Relaxed crystal structures

CuO (P21/c), relaxed in r2SCAN+U:
{"group": "P2_1/c", "cell": {"a": 7.697, "b": 6.508, "c": 6.334, "beta": 92.16}, "sites": [["Cu", "2a", 0, 0, 0], ["Cu", "2c", 0, 0, 0.5], ["Cu", "2b", 0.5, 0, 0], ["Cu", "2d", 0.5, 0, 0.5], ["Cu", "4e", 0.2487, 0.2585, 0.269], ["Cu", "4e", 0.253, 0.7597, 0.2381], ["O", "4e", -0.0007, 0.2459, 0.3158], ["O", "4e", 0.2502, 0.0706, 0.0252], ["O", "4e", 0.2516, 0.5712, -0.0044], ["O", "4e", 0.4956, 0.3244, 0.2513]]}

CuO (C2/c), relaxed in r2SCAN+U:
{"group": "C2/c", "cell": {"a": 9.222, "b": 9.203, "c": 15.193, "beta": 92.42}, "sites": [["Cu", "8f", 0.1235, -0.0043, 0.0633], ["Cu", "8f", 0.3749, -0.2572, 0.0609], ["Cu", "8f", 0.3712, 0.2429, 0.0624], ["Cu", "8f", 0.6247, -0.0035, 0.0613], ["Cu", "8f", -0.1238, 0.0039, 0.1866], ["Cu", "8f", 0.1106, -0.2689, 0.1874], ["Cu", "8f", 0.1415, 0.2391, 0.1868], ["Cu", "8f", 0.3693, -0.0272, 0.187], ["O", "8f", -0.1668, 0.0354, 0.0597], ["O", "8f", 0.0782, -0.2131, 0.0638], ["O", "8f", 0.1632, 0.2044, 0.0609], ["O", "8f", 0.4181, -0.0501, 0.0629], ["O", "8f", 0.0873, 0.0307, 0.1865], ["O", "8f", 0.3226, -0.2346, 0.1851], ["O", "8f", 0.4014, 0.1837, 0.1866], ["O", "8f", 0.6691, -0.0482, 0.1865]]}

CuO (Pnma), relaxed in r2SCAN+U:
{"group": "Pnma", "cell": {"a": 6.204, "b": 3.897, "c": 3.346}, "sites": [["Cu", "4c", 0.3702, 0.25, 0.2935], ["O", "4c", 0.1376, 0.25, 0.8953]]}

CuO (C2/c), relaxed in r2SCAN+U:
{"group": "C2/c", "cell": {"a": 9.173, "b": 9.125, "c": 11.484, "beta": 91.93}, "sites": [["Cu", "8f", -0.1256, 0.1216, -0.0008], ["Cu", "8f", 0.1285, 0.3755, 0.0008], ["Cu", "8f", 0.1402, 0.1206, 0.1677], ["Cu", "8f", 0.371, -0.1443, 0.165], ["Cu", "8f", 0.3764, 0.382, 0.1671], ["Cu", "8f", 0.6111, 0.1137, 0.1654], ["O", "8f", 0.1613, 0.0904, 0.0003], ["O", "8f", 0.4196, -0.1679, -0.0001], ["O", "8f", -0.1759, 0.1463, 0.1631], ["O", "8f", 0.0885, -0.0904, 0.1653], ["O", "8f", 0.167, 0.3345, 0.1675], ["O", "8f", 0.4017, 0.0687, 0.1653]]}

CuO (P-1), relaxed in r2SCAN+U:
{"group": "P-1", "cell": {"a": 6.505, "b": 6.505, "c": 15.462, "alpha": 79.53, "beta": 91.64, "gamma": 89.84}, "sites": [["Cu", "2i", 0.128, 0.0872, 0.0627], ["Cu", "2i", 0.6331, 0.0877, 0.06], ["Cu", "2i", 0.127, 0.5833, 0.0625], ["Cu", "2i", 0.6276, 0.5907, 0.0609], ["Cu", "2i", 0.8721, 0.7867, 0.1872], ["Cu", "2i", 0.3798, 0.7482, 0.188], ["Cu", "2i", 0.9007, 0.2878, 0.1873], ["Cu", "2i", 0.3965, 0.2486, 0.1874], ["Cu", "2i", 0.1193, 0.9689, 0.3125], ["Cu", "2i", 0.1581, 0.4655, 0.3129], ["Cu", "2i", 0.6189, 0.9412, 0.3128], ["Cu", "2i", 0.6573, 0.4499, 0.312], ["Cu", "2i", 0.879, 0.6505, 0.4393], ["Cu", "2i", 0.8845, 0.1498, 0.4379], ["Cu", "2i", 0.3831, 0.6556, 0.4398], ["Cu", "2i", 0.381, 0.1514, 0.4368], ["O", "2i", 0.7986, 0.8384, 0.0599], ["O", "2i", 0.2921, 0.8325, 0.0644], ["O", "2i", 0.9573, 0.3368, 0.0612], ["O", "2i", 0.4667, 0.3362, 0.0631], ["O", "2i", 0.0561, 0.0247, 0.1862], ["O", "2i", 0.5591, 0.9955, 0.1847], ["O", "2i", 0.2169, 0.4926, 0.1868], ["O", "2i", 0.7152, 0.529, 0.1861], ["O", "2i", 0.8807, 0.7838, 0.3148], ["O", "2i", 0.9123, 0.2862, 0.3144], ["O", "2i", 0.4133, 0.6281, 0.3146], ["O", "2i", 0.3786, 0.1258, 0.3126], ["O", "2i", 0.1333, 0.9805, 0.4388], ["O", "2i", 0.1337, 0.4907, 0.4371], ["O", "2i", 0.6311, 0.8219, 0.4399], ["O", "2i", 0.6334, 0.3163, 0.4356]]}
